Relaxed crystal structures

NiSiP (F-43m), relaxed in r2SCAN:
{"group": "F-43m", "cell": {"a": 5.47}, "sites": [["Ni", "4a", 0, 0, 0], ["Si", "4c", 0.25, 0.25, 0.25], ["P", "4d", 0.75, 0.75, 0.75]]}

NiAlP (F-43m), relaxed in r2SCAN:
{"group": "F-43m", "cell": {"a": 5.431}, "sites": [["Ni", "4a", 0, 0, 0], ["Al", "4c", 0.25, 0.25, 0.25], ["P", "4d", 0.75, 0.75, 0.75]]}
